Relaxed structures from a DFT study of the aqueous cleavage of the Si-H bond of SiH(SiH3)2-H (a cluster model of silicon) by HO2⁻ (keeping its O-O bond); 3 further explicit waters

They can include metastable forms and fragments. Learned potentials proposed many of the starting structures.

The reactants' complex (15 H, 5 O and 3 Si atoms, charge -1, singlet), relaxed in B3LYP-D4 in a continuum of water:
23
pbc="F F F"
Si -1.569 -0.114 -2.143
Si -0.5 1.601 -0.966
Si -1.538 1.949 1.103
H 0.949 1.321 -0.802
O -0.128 -0.786 0.467
O -1.075 -1.714 1.084
O 1.548 -2.218 -0.885
O 3.584 -0.837 0.459
O 1.587 -0.134 2.297
H -2.366 0.42 -3.286
H -0.6 -1.088 -2.711
H -2.526 -0.849 -1.273
H -0.575 2.867 -1.765
H -2.536 0.886 1.389
H -0.552 1.985 2.215
H -2.272 3.248 1.133
H -1.928 -1.41 0.731
H 1.389 -2.038 -1.823
H 0.844 -1.671 -0.386
H 2.983 -0.507 1.166
H 2.972 -1.345 -0.12
H 1.441 0.8 2.507
H 0.869 -0.366 1.61

The products' complex (15 H, 5 O and 3 Si atoms, charge -1, singlet), relaxed in B3LYP-D4 in a continuum of water:
23
pbc="F F F"
Si -0.893 1.408 -2.455
Si -1.932 -0.047 -0.929
Si -1.629 -2.296 -1.536
H 3.192 -1.024 -0.013
O -1.389 0.211 0.638
O 0.035 -0.178 0.454
O 1.262 2.116 0.672
O 2.02 1.289 3.257
O 0.646 -1.123 2.806
H -1.669 1.433 -3.726
H 0.493 0.979 -2.779
H -0.842 2.797 -1.921
H -3.389 0.278 -0.855
H -2.628 -2.702 -2.564
H -1.803 -3.18 -0.351
H -0.277 -2.535 -2.105
H 2.454 -0.845 0.027
H 0.766 1.237 0.554
H 0.571 2.794 0.693
H 1.804 1.687 2.384
H 1.592 0.405 3.205
H 0.402 -0.809 1.872
H 1.213 -1.897 2.674

An intermediate (15 H, 5 O and 3 Si atoms, charge -1, singlet), relaxed in B3LYP-D4 in a continuum of water:
23
pbc="F F F"
Si 1.821 0.73 -2.261
Si 1.162 -1.067 -0.907
Si 1.59 -0.915 1.406
H 0.375 -2.175 -1.539
O -0.6 -0.256 -0.489
O -1.457 -0.169 -1.663
O -0.627 2.244 0.52
O -2.353 -1.244 1.304
O -2.62 1.379 2.321
H 2.137 0.276 -3.649
H 3.091 1.305 -1.724
H 0.862 1.864 -2.391
H 2.541 -1.775 -1.117
H 1.672 -2.283 2
H 0.64 -0.142 2.255
H 2.937 -0.3 1.588
H -1.553 -1.103 -1.926
H -0.591 1.343 0.097
H -0.929 2.838 -0.183
H -1.659 -0.941 0.658
H -1.888 -1.833 1.916
H -2.597 0.434 2.054
H -1.954 1.792 1.729

A reactant or product on its own (8 H, 2 O and 3 Si atoms, singlet), relaxed in B3LYP-D4 in a continuum of water:
13
pbc="F F F"
O -1.456 -0.055 -2.284
O -1.591 0.118 -0.841
Si -0.199 -0.508 -0.073
Si -0.61 0.016 2.182
Si 1.738 0.516 -0.927
H -2.164 -0.7 -2.472
H -0.154 -1.98 -0.292
H 0.516 -0.518 2.993
H -1.881 -0.597 2.645
H -0.681 1.488 2.357
H 1.571 1.993 -0.902
H 2.018 0.082 -2.32
H 2.894 0.145 -0.068
